Relaxed point defects in ZnTeB3N3 (P-3)

Each is one defect in a periodic cell, named by the atoms that it adds and removes. Nearby atoms may have rearranged, and its site needn't be the most stable one. Unless it was free, the lattice is the bulk crystal's, which may come from another functional.

One interstitial H atom (B42HN42Te14Zn14, charge +1), relaxed in r2SCAN+rVV10:
113
Lattice="-8.6498 -7.4909 0 -10.8122 3.7455 0 0 0 -14.0726" pbc="T T T"
Zn -15.129 -1.251 -13.168
Zn -8.671 2.461 -13.219
Zn -12.977 -4.998 -13.143
Zn -8.698 -4.99 -13.12
Zn -10.819 -1.26 -13.124
Zn -6.504 -1.279 -13.136
Zn -2.176 -1.271 -13.131
Te -17.311 -2.499 -12.312
Te -10.837 -6.253 -12.193
Te -12.989 -2.497 -12.207
Te -8.658 -2.496 -12.19
Te -4.339 -2.504 -12.21
Te -10.81 1.257 -12.224
Te -6.511 1.257 -12.248
H -16.615 -3.681 -10.086
N -16.581 -3.74 -9.032
B -7.178 2.447 -8.772
N -7.935 -6.241 -8.676
N -14.417 -4.994 -8.698
B -7.213 -4.986 -8.673
N -5.765 -4.989 -8.675
B -18.083 -3.743 -8.741
B -13.689 -3.743 -8.682
N -12.259 -3.741 -8.652
N -7.929 -3.748 -8.65
N -14.416 -2.491 -8.677
B -15.827 -2.441 -8.74
N -10.088 0.005 -8.655
B -7.203 -0.012 -8.658
B -9.373 1.245 -8.683
N -7.927 1.248 -8.699
B -5.038 1.24 -8.653
N -10.095 2.501 -8.676
N -12.255 -6.24 -8.632
B -9.387 -6.238 -8.636
B -11.536 -4.991 -8.637
N -10.096 -4.99 -8.631
B -9.374 -3.743 -8.641
B -5.04 -3.73 -8.637
B -11.532 -2.492 -8.642
N -10.093 -2.495 -8.641
B -7.208 -2.497 -8.642
N -5.768 -2.494 -8.633
B -2.883 -2.491 -8.624
B -13.686 -1.234 -8.637
N -12.252 -1.243 -8.633
B -9.37 -1.248 -8.647
N -7.929 -1.249 -8.644
B -5.044 -1.248 -8.633
N -3.605 -1.245 -8.624
N -14.416 0.004 -8.628
B -11.531 0.004 -8.636
N -5.767 0.001 -8.649
B -2.887 0.001 -8.625
N -1.444 0.002 -8.626
N -12.255 1.25 -8.626
B -11.548 2.498 -8.634
N -9.373 -6.242 -5.39
B -7.933 -6.24 -5.403
B -14.418 -4.993 -5.41
N -11.535 -4.993 -5.383
B -10.094 -4.992 -5.378
N -7.21 -4.993 -5.401
B -5.77 -4.991 -5.403
N -18.023 -3.744 -5.435
B -16.582 -3.744 -5.426
N -13.698 -3.744 -5.408
B -12.255 -3.744 -5.385
N -9.373 -3.744 -5.38
B -7.933 -3.743 -5.382
N -5.049 -3.744 -5.392
N -15.861 -2.496 -5.431
B -14.417 -2.495 -5.407
N -11.536 -2.496 -5.382
B -10.094 -2.496 -5.377
N -7.211 -2.496 -5.384
B -5.77 -2.495 -5.381
N -2.886 -2.496 -5.378
N -13.698 -1.247 -5.396
B -12.256 -1.247 -5.381
N -9.373 -1.247 -5.386
B -7.932 -1.247 -5.385
N -5.048 -1.247 -5.38
B -3.607 -1.247 -5.374
B -14.419 0.002 -5.384
N -11.536 0.001 -5.383
B -10.095 0 -5.39
N -7.211 0.002 -5.4
B -5.769 0.001 -5.388
N -2.886 0.002 -5.377
B -1.445 0.001 -5.382
B -12.257 1.249 -5.38
N -9.373 1.249 -5.419
B -7.933 1.248 -5.416
N -5.048 1.25 -5.396
B -3.606 1.25 -5.381
N -11.535 2.498 -5.394
B -10.096 2.497 -5.411
N -7.21 2.499 -5.441
Te -12.932 -5.004 -1.853
Te -15.082 -1.242 -1.869
Te -8.625 2.453 -1.905
Te -8.642 -4.992 -1.823
Te -10.781 -1.265 -1.838
Te -6.467 -1.269 -1.848
Te -2.139 -1.258 -1.845
Zn -17.253 -2.518 -1.085
Zn -10.788 1.242 -0.956
Zn -6.452 1.247 -0.98
Zn -10.786 -6.254 -0.916
Zn -12.945 -2.497 -0.943
Zn -8.617 -2.493 -0.912
Zn -4.304 -2.49 -0.93

One interstitial H atom (B42HN42Te14Zn14, charge -1), loosely relaxed in r2SCAN+rVV10:
113
Lattice="-8.6498 -7.4909 0 -10.8122 3.7455 0 0 0 -14.0726" pbc="T T T"
Zn -8.628 -6.097 -13.545
Zn -12.978 -4.951 -13.18
Zn -15.088 -1.287 -13.196
Zn -6.627 -1.335 -13.076
Zn -2.281 -1.272 -13.047
Zn -10.723 -1.165 -13.044
Zn -8.565 2.43 -13.031
Te -8.705 -2.653 -12.268
Te -10.873 -6.244 -12.24
Te -4.409 -2.565 -12.207
Te -17.199 -2.541 -12.237
Te -12.953 -2.483 -12.228
Te -6.408 1.171 -12.21
Te -10.837 1.298 -12.12
B -9.366 -6.243 -8.682
N -7.925 -6.243 -8.677
N -14.412 -4.995 -8.675
B -11.528 -4.995 -8.684
N -10.087 -4.995 -8.681
B -7.204 -4.995 -8.68
B -18.016 -3.746 -8.669
N -16.574 -3.747 -8.669
B -13.691 -3.746 -8.679
N -12.249 -3.747 -8.679
B -9.366 -3.746 -8.683
N -7.924 -3.747 -8.675
B -5.041 -3.747 -8.674
B -15.853 -2.498 -8.675
N -14.412 -2.498 -8.673
B -11.528 -2.498 -8.679
N -10.088 -2.498 -8.677
B -7.204 -2.498 -8.678
N -5.763 -2.498 -8.671
B -9.366 -1.25 -8.677
N -16.574 -1.249 -8.673
B -13.691 -1.25 -8.674
N -12.249 -1.249 -8.669
N -7.924 -1.249 -8.673
B -5.041 -1.25 -8.674
N -3.6 -1.249 -8.674
N -14.412 -0.001 -8.67
B -11.528 -0.001 -8.665
N -10.087 -0.001 -8.664
B -7.204 -0.002 -8.674
N -5.762 -0.001 -8.671
B -2.878 -0.001 -8.68
N -1.437 -0.001 -8.676
B -13.691 1.247 -8.67
N -12.25 1.247 -8.659
B -9.366 1.247 -8.664
N -7.925 1.247 -8.67
B -5.041 1.247 -8.678
N -3.6 1.247 -8.68
B -11.528 2.496 -8.665
N -10.087 2.497 -8.654
B -7.203 2.496 -8.673
B -12.26 -6.237 -5.401
N -9.376 -6.238 -5.417
B -7.935 -6.237 -5.407
N -15.863 -4.989 -5.4
B -14.422 -4.989 -5.4
N -11.538 -4.989 -5.405
B -10.097 -4.989 -5.408
N -7.213 -4.989 -5.416
B -5.773 -4.988 -5.408
N -18.026 -3.74 -5.398
B -16.585 -3.74 -5.398
N -13.701 -3.74 -5.406
B -12.259 -3.74 -5.399
N -9.376 -3.74 -5.407
B -7.935 -3.74 -5.407
N -5.051 -3.74 -5.408
N -15.864 -2.492 -5.406
B -14.422 -2.491 -5.404
N -11.539 -2.492 -5.391
B -10.097 -2.491 -5.39
N -7.214 -2.492 -5.402
B -5.773 -2.491 -5.4
N -2.889 -2.492 -5.402
N -13.7 -1.243 -5.404
B -12.259 -1.243 -5.391
N -9.376 -1.243 -5.387
B -7.935 -1.243 -5.389
N -5.051 -1.243 -5.399
B -3.61 -1.243 -5.399
B -14.422 0.006 -5.402
N -11.539 0.006 -5.391
B -10.097 0.005 -5.382
N -7.214 0.006 -5.392
B -5.773 0.005 -5.393
N -2.889 0.006 -5.405
B -1.447 0.005 -5.403
B -12.26 1.254 -5.392
N -9.376 1.253 -5.388
B -7.935 1.254 -5.389
N -5.051 1.253 -5.399
N -11.538 2.502 -5.394
B -10.097 2.502 -5.389
Te -13.001 -4.86 -1.87
Te -8.634 -4.947 -1.926
Te -15.068 -1.17 -1.887
Te -6.546 -1.237 -1.826
Te -2.307 -1.198 -1.842
Te -8.539 2.509 -1.824
Te -10.77 -0.993 -1.709
Zn -10.877 -6.161 -1.067
Zn -17.191 -2.451 -1.05
Zn -8.754 -2.522 -0.881
Zn -4.424 -2.449 -0.896
Zn -12.853 -2.345 -0.948
Zn -6.412 1.23 -0.908
Zn -10.838 1.913 -0.698
H -10.815 3.613 -0.127
